Relaxed structures from a DFT study of the gas-phase addition CrO2Cl2 + H2 → Cr(OH)2Cl2

They can include metastable forms and fragments. Learned potentials proposed many of the starting structures.

A free molecule (2 Cl, 1 Cr, 2 H and 2 O atoms, triplet), relaxed in ωB97X-D3(BJ):
7
pbc="F F F"
Cr 0.319 -0.067 0.142
Cl 2.315 0.366 0.717
Cl -0.401 1.728 -0.786
O 0.151 -1.231 -1.119
H -0.141 -0.915 -1.987
O -0.792 -0.288 1.442
H -1.452 0.406 1.592
